Relaxed structures: I41/amd YSi2(001) on P63/mmc MoS2(0001)

5 cells of YSi2(001) on 9 of MoS2(0001), with [1-10] along [10-10]; the film is strained by +2.2% and −1.6% in the plane and −0.2% along its normal. The learned potential PET-MAD placed the film on the substrate, for up to three pairs of terminations. DFT then relaxed up to 6 Å on each side of the interface, with the rest of the substrate held and the rest of the film rigid, and the same atoms of each slab alone.

The strained slab of I41/amd YSi2(001) alone (40 Si and 20 Y atoms), relaxed in r2SCAN+rVV10:
60
Lattice="-4.7622 2.7494 0 -9.5243 -10.9977 0 0 0 25.92" pbc="T T F"
Si -9.934 -10.009 6.556
Si -10.886 -6.16 6.556
Si -7.077 -5.06 6.556
Si -8.029 -1.211 6.556
Si -4.22 -0.111 6.556
Y -12.315 -8.634 7.684
Y -8.505 -7.535 7.684
Y -9.458 -3.685 7.684
Y -5.648 -2.586 7.684
Y -1.838 -1.486 7.684
Si -9.934 -10.009 8.829
Si -10.886 -6.16 8.829
Si -7.077 -5.06 8.829
Si -8.029 -1.211 8.829
Si -4.219 -0.111 8.829
Si -10.411 -8.085 10.043
Si -6.601 -6.985 10.043
Si -7.554 -3.136 10.043
Si -3.744 -2.036 10.043
Si -4.697 1.813 10.043
Y -12.792 -6.71 11.229
Y -8.982 -5.61 11.229
Y -5.173 -4.51 11.229
Y -6.125 -0.661 11.229
Y -2.315 0.439 11.229
Si -10.411 -8.084 12.334
Si -6.601 -6.984 12.334
Si -7.553 -3.135 12.334
Si -3.744 -2.035 12.334
Si -4.696 1.814 12.334
Si -12.314 -8.636 13.578
Si -8.505 -7.536 13.578
Si -9.457 -3.687 13.578
Si -5.647 -2.588 13.578
Si -1.838 -1.488 13.578
Y -9.934 -10.012 14.694
Y -10.887 -6.163 14.694
Y -7.077 -5.063 14.694
Y -8.029 -1.214 14.694
Y -4.22 -0.114 14.694
Si -12.313 -8.638 15.886
Si -8.504 -7.538 15.886
Si -9.456 -3.689 15.886
Si -5.646 -2.589 15.886
Si -1.837 -1.489 15.886
Si -12.784 -6.712 17.127
Si -8.974 -5.612 17.127
Si -5.165 -4.513 17.127
Si -6.117 -0.663 17.127
Si -2.307 0.436 17.127
Y -10.404 -8.086 18.32
Y -6.595 -6.986 18.32
Y -7.547 -3.137 18.32
Y -3.737 -2.037 18.32
Y -4.69 1.812 18.32
Si -12.787 -6.713 19.415
Si -8.978 -5.613 19.415
Si -5.168 -4.514 19.415
Si -6.12 -0.665 19.415
Si -2.311 0.435 19.415
